Relaxed structures from a DFT study of C on O's site next to F on O's site in HfO2 (Pca21)

They can include metastable forms and reference structures, such as a clean host or a free molecule. Learned potentials proposed many of the starting structures, and made any amorphous part.

A periodic cell (CFHf48O94, charge -3), relaxed in DD-r2SCAN (21.2% exact exchange):
144
Lattice="-5.2256 -10.0338 5.043 -5.2256 5.0169 -10.086 5.2256 -5.0169 -10.086" pbc="T T T"
Hf -0.113 -1.107 -17.597
O -1.418 -4.837 -16.393
O -1.479 0.161 -16.372
O -0.735 -2.206 -15.862
Hf -2.45 -6.222 -15.119
Hf 0.173 -3.835 -15.121
Hf -2.469 -1.204 -15.136
O -3.845 -5.205 -13.908
O -1.218 -4.838 -13.896
O -1.233 0.146 -13.858
O -3.796 -0.203 -13.844
O -4.53 -2.85 -13.527
O -4.488 -7.826 -13.384
O -1.861 -2.202 -13.392
O -1.924 -7.144 -13.275
O 0.683 -2.887 -13.276
Hf -2.813 -8.968 -12.675
Hf -2.806 -3.831 -12.704
Hf -5.391 -6.175 -12.617
Hf -0.182 -6.196 -12.613
Hf 2.45 -3.849 -12.627
Hf -0.178 -1.168 -12.579
Hf -2.784 1.151 -12.571
O -1.298 -9.746 -11.395
O -3.937 -5.149 -11.363
O 3.842 -4.809 -11.356
O -1.347 -4.701 -11.389
C -3.971 -10.125 -11.335
O 1.24 -5.217 -11.348
O -3.582 -2.499 -11.288
O -4.072 -0.047 -11.337
O -1.42 0.145 -11.336
F -3.292 -7.665 -10.783
O -5.875 -7.193 -10.84
O -0.716 -7.086 -10.761
O 1.92 -2.856 -10.793
O -3.311 2.198 -10.789
O -5.951 -2.163 -10.697
O -0.726 -2.173 -10.735
Hf -2.499 -11.116 -10.142
Hf -5.117 -8.938 -10.055
Hf 0.158 -8.83 -10.122
Hf 2.803 -6.181 -10.079
Hf 0.217 -3.849 -10.095
Hf -5.071 1.205 -10.062
Hf -2.39 -5.929 -10.04
Hf -4.838 -3.779 -9.997
Hf -2.473 -1.342 -9.979
O -1.252 -9.805 -8.864
O -6.448 -4.804 -8.866
O -3.926 -5.37 -8.761
O 1.418 -5.201 -8.821
O -1.144 -4.822 -8.793
O 4.023 -4.792 -8.821
O -3.857 -0.221 -8.816
O -6.46 0.205 -8.825
O -1.221 0.193 -8.813
O -3.844 -10.265 -8.72
O 0.679 -7.881 -8.285
O -7.134 -7.191 -8.301
O 3.291 -7.193 -8.322
O -1.93 -7.148 -8.285
O 0.703 -2.845 -8.276
O -4.512 2.161 -8.252
O -1.921 -12.194 -8.247
O -4.538 -7.919 -8.242
O -7.188 -2.112 -8.228
O -4.613 -2.877 -8.13
O -1.915 -2.071 -8.099
Hf -0.203 -11.199 -7.614
Hf 2.444 -8.866 -7.598
Hf -2.801 -8.826 -7.554
Hf -5.413 -6.195 -7.575
Hf -7.993 -3.856 -7.608
Hf -2.808 -3.842 -7.643
Hf 2.448 -3.839 -7.557
Hf -2.788 1.176 -7.559
Hf -0.164 -6.205 -7.546
Hf -0.146 -1.151 -7.535
Hf -5.429 -1.139 -7.535
O -9.228 -5.199 -6.368
O 1.211 -10.26 -6.346
O -4.026 -10.236 -6.253
O -1.412 -9.855 -6.342
O -4.002 -5.22 -6.29
O 1.192 -5.21 -6.291
O -6.61 -4.822 -6.335
O -1.391 -4.817 -6.302
O -4.016 -0.194 -6.301
O -1.384 0.211 -6.297
O -0.694 -12.176 -5.766
O 1.892 -7.882 -5.827
O -5.922 -7.2 -5.76
O -0.731 -7.204 -5.797
O -8.517 -2.884 -5.77
O 1.925 -2.844 -5.765
O -3.303 -7.883 -5.713
O -3.305 -2.853 -5.719
O -5.92 -2.148 -5.706
O -0.658 -2.133 -5.694
O -3.287 2.114 -5.701
Hf 0.171 -13.873 -5.076
Hf 0.155 -8.899 -5.125
Hf -7.65 -6.182 -5.075
Hf -5.022 -3.844 -5.054
Hf -2.439 -1.175 -5.053
Hf -2.441 -11.192 -5.05
Hf -5.077 -8.883 -5.024
Hf -2.417 -6.17 -5.031
Hf 0.166 -3.859 -5.017
O -9.058 -5.21 -3.898
O -3.817 -10.227 -3.768
O -1.213 -9.843 -3.828
O -3.809 -5.208 -3.781
O -1.176 -4.853 -3.759
O -6.431 -4.848 -3.822
O -3.825 -0.211 -3.784
O -1.216 0.2 -3.788
O -1.902 -12.188 -3.243
O -4.526 -7.875 -3.223
O -7.134 -7.174 -3.243
O -1.884 -7.173 -3.185
O -4.532 -2.878 -3.206
O 0.712 -2.85 -3.233
O -1.913 -2.16 -3.233
Hf -0.157 -1.164 -2.553
Hf -2.762 -8.86 -2.52
Hf -5.384 -6.175 -2.522
Hf -2.747 -3.869 -2.518
Hf -0.059 -6.295 -2.404
O -4.004 -10.201 -1.259
O -1.397 -9.88 -1.323
O -3.983 -5.211 -1.275
O -1.407 -4.832 -1.242
O -3.317 -7.872 -0.709
O -5.929 -7.141 -0.731
O -3.311 -2.846 -0.718
O -0.694 -2.143 -0.74
Hf -2.407 -11.183 -0.023
Hf -5.072 -8.838 -0.015
Hf -2.454 -6.182 0.001
O -3.828 -10.226 1.221
O -3.866 -5.194 1.227
O -4.534 -7.875 1.796

A periodic cell (CFHf48O94, charge +1), relaxed in r2SCAN:
144
Lattice="-5.2462 -10.0603 5.0588 -5.2462 5.0301 -10.1176 5.2462 -5.0301 -10.1176" pbc="T T T"
Hf -0.175 -1.17 -17.691
O -1.425 -4.819 -16.449
O -1.419 0.193 -16.422
O -0.74 -2.178 -15.888
Hf -2.469 -6.203 -15.186
Hf 0.155 -3.855 -15.178
Hf -2.462 -1.176 -15.172
O -3.856 -5.264 -13.888
O -1.243 -4.824 -13.928
O -3.822 -0.181 -13.896
O -1.199 0.194 -13.89
O -1.923 -7.203 -13.382
O 0.688 -2.853 -13.364
O -4.554 -7.917 -13.35
O -4.6 -2.864 -13.342
O -1.934 -2.151 -13.339
Hf -0.182 -6.18 -12.664
Hf -2.814 -3.852 -12.661
Hf 2.446 -3.861 -12.653
Hf -2.793 -8.885 -12.645
Hf -5.418 -6.229 -12.637
Hf -0.15 -1.157 -12.622
Hf -2.772 1.184 -12.638
O -4.039 -10.257 -11.366
O -1.412 -9.878 -11.382
O -4.05 -5.206 -11.39
O 1.21 -5.219 -11.389
O -1.409 -4.802 -11.404
O 3.835 -4.837 -11.378
O -4.023 -0.181 -11.374
O -1.424 0.193 -11.361
O -3.335 -7.889 -10.855
O -0.708 -7.19 -10.889
O 1.891 -2.834 -10.866
O -5.932 -7.198 -10.8
O -3.328 -2.859 -10.831
O -5.948 -2.158 -10.846
O -0.682 -2.135 -10.796
O -3.281 2.161 -10.81
Hf -2.463 -6.185 -10.172
Hf -2.454 -11.243 -10.117
Hf -5.054 -8.891 -10.088
Hf 0.158 -8.865 -10.121
Hf 2.787 -6.185 -10.104
Hf -5.098 -3.854 -10.127
Hf 0.165 -3.87 -10.11
Hf -2.463 -1.181 -10.118
Hf -5.077 1.197 -10.104
O -3.854 -5.219 -8.871
O 1.43 -5.181 -8.877
O -1.246 -4.836 -8.868
O -3.841 -0.187 -8.854
O -6.471 0.208 -8.863
O -3.812 -10.268 -8.834
O -1.189 -9.877 -8.85
O -6.464 -4.832 -8.848
O 4.043 -4.844 -8.84
O -1.227 0.193 -8.84
O -1.924 -7.213 -8.462
O 0.716 -7.857 -8.355
O -1.907 -12.252 -8.325
O -4.494 -7.899 -8.262
O -7.141 -7.194 -8.282
O 3.323 -7.193 -8.292
O 0.687 -2.875 -8.278
O -4.555 -2.841 -8.319
O -7.174 -2.166 -8.307
O -1.932 -2.142 -8.293
O -4.546 2.172 -8.295
Hf -0.161 -11.267 -7.58
Hf -2.68 -8.894 -7.616
Hf 2.424 -8.876 -7.593
Hf -0.273 -6.254 -7.575
Hf -5.388 -6.208 -7.607
Hf -8.029 -3.869 -7.585
Hf 2.446 -3.884 -7.582
Hf -2.823 -3.821 -7.642
Hf -0.185 -1.205 -7.568
Hf -5.433 -1.147 -7.599
Hf -2.809 1.177 -7.578
O -1.373 -4.673 -6.352
O 1.223 -10.282 -6.33
O -4.037 -10.103 -6.298
O -1.426 -10.028 -6.336
O 1.178 -5.259 -6.31
O -9.259 -5.243 -6.324
O -4.021 -5.184 -6.344
O -6.634 -4.852 -6.319
O -4.042 -0.191 -6.325
O -1.416 0.2 -6.322
O 1.807 -7.861 -5.772
O -2.744 -7.784 -5.818
C -1.162 -7.413 -5.836
O -5.816 -7.2 -5.763
O -8.558 -2.884 -5.769
O -3.323 -2.865 -5.765
O 1.932 -2.872 -5.757
O -5.954 -2.149 -5.785
O -3.341 2.175 -5.782
O -0.695 -12.273 -5.742
O -0.674 -2.12 -5.728
Hf 0.183 -13.945 -5.054
Hf 0.144 -8.95 -5.055
Hf -7.672 -6.2 -5.051
Hf -2.457 -5.879 -5.101
Hf 0.205 -3.828 -5.059
Hf -2.46 -1.166 -5.054
Hf -2.461 -11.269 -5.043
Hf -5.149 -8.933 -4.992
Hf -5.103 -3.815 -5.047
O -3.883 -10.296 -3.779
O -1.275 -9.844 -3.762
O -9.059 -5.247 -3.788
O -1.195 -4.852 -3.782
O -6.453 -4.84 -3.787
O -3.847 -0.18 -3.803
O -1.222 0.19 -3.789
O -3.861 -5.181 -3.741
O -4.462 -7.873 -3.297
O -7.122 -7.227 -3.261
O -4.545 -2.831 -3.251
O -1.933 -12.236 -3.22
O 0.716 -2.865 -3.219
O -1.918 -2.167 -3.24
F -1.997 -7.127 -3.065
Hf -2.849 -8.992 -2.488
Hf -5.406 -6.198 -2.522
Hf -0.092 -6.161 -2.495
Hf -2.806 -3.813 -2.482
Hf -0.169 -1.168 -2.526
O -4.024 -10.254 -1.269
O -1.4 -4.835 -1.272
O -1.417 -9.882 -1.245
O -4.035 -5.216 -1.243
O -3.332 -7.898 -0.724
O -5.943 -7.208 -0.725
O -3.323 -2.853 -0.709
O -0.693 -2.16 -0.709
Hf -2.438 -11.246 0.026
Hf -5.089 -8.888 0.017
Hf -2.461 -6.198 0.002
O -3.837 -10.268 1.262
O -3.84 -5.221 1.271
O -4.539 -7.924 1.821

A periodic cell (CFHf48O94, charge -1), relaxed in r2SCAN:
144
Lattice="-5.2462 -10.0603 5.0588 -5.2462 5.0301 -10.1176 5.2462 -5.0301 -10.1176" pbc="T T T"
Hf -0.123 -1.122 -17.649
O -1.425 -4.864 -16.429
O -1.49 0.155 -16.411
O -0.746 -2.217 -15.867
Hf 0.169 -3.865 -15.164
Hf -2.475 -1.21 -15.161
Hf -2.464 -6.233 -15.144
O -3.846 -5.206 -13.913
O -1.225 -4.836 -13.897
O -3.852 -0.2 -13.902
O -1.239 0.149 -13.889
O -4.5 -7.859 -13.423
O -4.547 -2.861 -13.351
O -1.923 -7.178 -13.313
O 0.677 -2.894 -13.319
O -1.931 -2.17 -13.322
Hf -2.823 -9.02 -12.718
Hf -5.404 -6.223 -12.657
Hf -2.798 -3.858 -12.651
Hf 2.455 -3.856 -12.652
Hf -0.179 -6.216 -12.638
Hf -0.16 -1.185 -12.616
Hf -2.797 1.159 -12.647
C -3.986 -10.181 -11.371
O -1.298 -9.786 -11.416
O -3.998 -5.234 -11.371
O 1.23 -5.226 -11.369
O -1.369 -4.772 -11.369
O 3.85 -4.832 -11.384
O -4.029 -0.199 -11.369
O -1.41 0.198 -11.372
O -5.91 -7.221 -10.868
F -3.294 -7.742 -10.828
O -0.709 -7.147 -10.776
O -3.313 -2.868 -10.808
O 1.936 -2.862 -10.814
O -5.941 -2.163 -10.826
O -0.684 -2.141 -10.777
O -3.324 2.155 -10.84
Hf -2.505 -11.155 -10.167
Hf -5.139 -8.979 -10.099
Hf 0.176 -8.886 -10.13
Hf 2.808 -6.207 -10.099
Hf -2.375 -6.055 -10.068
Hf -5.071 -3.851 -10.118
Hf 0.211 -3.839 -10.116
Hf -2.455 -1.161 -10.102
Hf -5.075 1.186 -10.094
O -1.247 -9.839 -8.867
O -6.446 -4.853 -8.866
O -3.824 -5.189 -8.837
O 1.405 -5.226 -8.84
O -1.205 -4.799 -8.836
O 4.032 -4.807 -8.839
O -3.837 -0.186 -8.839
O -6.465 0.186 -8.848
O -1.213 0.194 -8.844
O -3.857 -10.279 -8.749
O -4.504 -7.872 -8.333
O 0.677 -7.908 -8.277
O -7.154 -7.215 -8.316
O -1.929 -7.166 -8.298
O 3.287 -7.217 -8.32
O -4.556 -2.858 -8.286
O 0.705 -2.863 -8.284
O -7.17 -2.171 -8.306
O -1.934 -2.15 -8.273
O -4.544 2.165 -8.281
O -1.933 -12.222 -8.247
Hf -0.198 -11.233 -7.604
Hf -2.8 -8.878 -7.578
Hf 2.452 -8.892 -7.583
Hf -5.398 -6.213 -7.602
Hf -0.164 -6.215 -7.573
Hf -8.042 -3.866 -7.612
Hf 2.458 -3.865 -7.582
Hf -2.8 -3.827 -7.553
Hf -5.428 -1.167 -7.576
Hf -0.165 -1.166 -7.584
Hf -2.804 1.2 -7.563
O -9.271 -5.228 -6.378
O 1.2 -10.271 -6.322
O -4.032 -10.246 -6.279
O -1.407 -9.856 -6.322
O -4.035 -5.226 -6.317
O 1.19 -5.226 -6.31
O -6.648 -4.84 -6.348
O -1.417 -4.835 -6.315
O -4.034 -0.215 -6.316
O -1.398 0.191 -6.324
O -0.695 -12.209 -5.761
O -3.322 -7.889 -5.759
O 1.899 -7.911 -5.769
O -5.933 -7.209 -5.803
O -0.704 -7.195 -5.759
O -8.559 -2.881 -5.796
O 1.925 -2.866 -5.761
O -5.947 -2.175 -5.755
O -0.702 -2.166 -5.766
O -3.326 -2.867 -5.746
O -3.306 2.109 -5.708
Hf 0.168 -13.923 -5.087
Hf -2.445 -11.224 -5.054
Hf 0.164 -8.906 -5.066
Hf -7.688 -6.219 -5.104
Hf -2.454 -6.202 -5.052
Hf -5.083 -3.865 -5.055
Hf 0.166 -3.856 -5.057
Hf -2.456 -1.157 -5.058
Hf -5.079 -8.889 -5.04
O -9.096 -5.242 -3.911
O -3.833 -10.255 -3.779
O -1.218 -9.865 -3.791
O -3.838 -5.223 -3.792
O -6.467 -4.876 -3.829
O -1.218 -4.833 -3.789
O -3.844 -0.217 -3.783
O -1.217 0.196 -3.801
O -7.155 -7.208 -3.274
O -1.922 -12.22 -3.231
O -4.533 -7.895 -3.235
O -1.922 -7.189 -3.229
O -4.557 -2.883 -3.224
O 0.703 -2.868 -3.24
O -1.926 -2.166 -3.245
Hf -2.786 -8.891 -2.523
Hf -5.409 -6.198 -2.524
Hf -0.169 -6.197 -2.524
Hf -2.789 -3.858 -2.526
Hf -0.17 -1.172 -2.545
O -4.022 -10.251 -1.269
O -1.386 -9.866 -1.266
O -3.988 -5.242 -1.265
O -1.394 -4.825 -1.257
O -3.315 -7.9 -0.704
O -5.958 -7.186 -0.741
O -3.33 -2.857 -0.718
O -0.693 -2.162 -0.72
Hf -2.43 -11.243 -0.014
Hf -5.084 -8.871 -0.013
Hf -2.45 -6.196 -0.001
O -3.831 -10.261 1.234
O -3.851 -5.221 1.257
O -4.553 -7.895 1.807

A periodic cell (CFHf48O94, charge -3), relaxed in r2SCAN:
144
Lattice="-5.2462 -10.0603 5.0588 -5.2462 5.0301 -10.1176 5.2462 -5.0301 -10.1176" pbc="T T T"
Hf -0.113 -1.108 -17.652
O -1.427 -4.849 -16.444
O -1.487 0.164 -16.42
O -0.734 -2.21 -15.908
Hf -2.457 -6.239 -15.169
Hf 0.175 -3.845 -15.17
Hf -2.478 -1.208 -15.185
O -3.856 -5.222 -13.952
O -1.217 -4.851 -13.937
O -3.807 -0.207 -13.886
O -1.234 0.148 -13.898
O -4.552 -2.86 -13.561
O -4.508 -7.848 -13.423
O -1.872 -2.206 -13.431
O -1.931 -7.165 -13.319
O 0.684 -2.894 -13.317
Hf -2.826 -8.993 -12.716
Hf -5.411 -6.194 -12.659
Hf -0.186 -6.213 -12.652
Hf 2.458 -3.859 -12.667
Hf -2.817 -3.842 -12.745
Hf -0.178 -1.172 -12.621
Hf -2.797 1.153 -12.615
C -3.988 -10.152 -11.37
O -1.307 -9.768 -11.428
O -3.956 -5.171 -11.4
O 1.241 -5.231 -11.38
O 3.852 -4.82 -11.388
O -1.356 -4.705 -11.422
O -4.092 -0.052 -11.371
O -1.433 0.147 -11.366
O -3.579 -2.518 -11.306
O -5.897 -7.212 -10.873
F -3.304 -7.688 -10.809
O -0.717 -7.104 -10.795
O 1.929 -2.863 -10.824
O -0.722 -2.174 -10.768
O -3.322 2.204 -10.824
O -5.973 -2.173 -10.741
Hf -2.508 -11.141 -10.177
Hf 0.159 -8.852 -10.157
Hf -5.137 -8.959 -10.086
Hf 2.814 -6.197 -10.111
Hf -2.402 -5.938 -10.07
Hf 0.218 -3.857 -10.128
Hf -5.091 1.211 -10.094
Hf -4.865 -3.801 -10.036
Hf -2.476 -1.328 -10.019
O -1.253 -9.83 -8.89
O -6.475 -4.815 -8.891
O -6.479 0.205 -8.851
O -3.944 -5.392 -8.781
O 1.426 -5.216 -8.845
O -1.147 -4.831 -8.813
O 4.043 -4.802 -8.845
O -3.861 -0.212 -8.842
O -1.22 0.202 -8.836
O -3.854 -10.296 -8.748
O -1.93 -12.228 -8.271
O -4.56 -7.942 -8.262
O 0.68 -7.902 -8.31
O -7.165 -7.212 -8.328
O -1.939 -7.167 -8.305
O 3.302 -7.213 -8.347
O 0.706 -2.852 -8.299
O -7.212 -2.123 -8.259
O -4.533 2.172 -8.277
O -4.612 -2.87 -8.189
O -1.921 -2.086 -8.143
Hf -2.819 -3.86 -7.667
Hf -0.205 -11.228 -7.641
Hf 2.454 -8.891 -7.624
Hf -2.814 -8.847 -7.58
Hf -5.44 -6.212 -7.599
Hf -0.164 -6.225 -7.569
Hf -8.027 -3.867 -7.634
Hf 2.456 -3.849 -7.583
Hf -0.151 -1.156 -7.563
Hf -5.446 -1.142 -7.565
Hf -2.8 1.184 -7.582
O 1.213 -10.29 -6.365
O -1.421 -9.878 -6.359
O -9.27 -5.214 -6.386
O -6.641 -4.832 -6.353
O -4.046 -10.264 -6.272
O -4.023 -5.233 -6.306
O 1.194 -5.226 -6.308
O -1.402 -4.828 -6.316
O -4.036 -0.195 -6.319
O -1.396 0.211 -6.313
O -0.695 -12.208 -5.783
O 1.902 -7.904 -5.843
O -5.944 -7.219 -5.775
O -0.728 -7.222 -5.809
O -8.551 -2.891 -5.789
O 1.933 -2.852 -5.781
O -3.313 -7.902 -5.73
O -3.322 -2.855 -5.746
O -5.943 -2.159 -5.734
O -0.664 -2.143 -5.718
O -3.3 2.124 -5.718
Hf 0.171 -13.909 -5.094
Hf -2.45 -11.221 -5.067
Hf 0.157 -8.925 -5.142
Hf -7.68 -6.198 -5.093
Hf -5.042 -3.853 -5.069
Hf -2.449 -1.178 -5.07
Hf -5.094 -8.905 -5.04
Hf -2.427 -6.187 -5.048
Hf 0.165 -3.87 -5.035
O -9.09 -5.226 -3.909
O -3.828 -10.255 -3.778
O -1.214 -9.867 -3.836
O -3.818 -5.221 -3.791
O -6.452 -4.859 -3.832
O -1.174 -4.867 -3.766
O -3.835 -0.213 -3.793
O -1.217 0.203 -3.797
O -1.911 -12.221 -3.253
O -7.165 -7.19 -3.251
O -4.544 -7.893 -3.233
O -1.896 -7.193 -3.197
O -4.55 -2.882 -3.217
O 0.712 -2.858 -3.243
O -1.922 -2.169 -3.245
Hf -0.159 -1.167 -2.563
Hf -2.773 -8.884 -2.529
Hf -5.405 -6.191 -2.532
Hf -2.759 -3.878 -2.526
Hf -0.068 -6.311 -2.418
O -4.025 -10.231 -1.262
O -1.403 -9.903 -1.321
O -4.004 -5.226 -1.277
O -1.418 -4.84 -1.243
O -3.329 -7.894 -0.711
O -5.952 -7.163 -0.735
O -3.324 -2.852 -0.72
O -0.696 -2.149 -0.742
Hf -2.419 -11.214 -0.026
Hf -5.092 -8.862 -0.018
Hf -2.461 -6.2 -0.002
O -3.841 -10.256 1.227
O -3.875 -5.21 1.231
O -4.553 -7.894 1.8
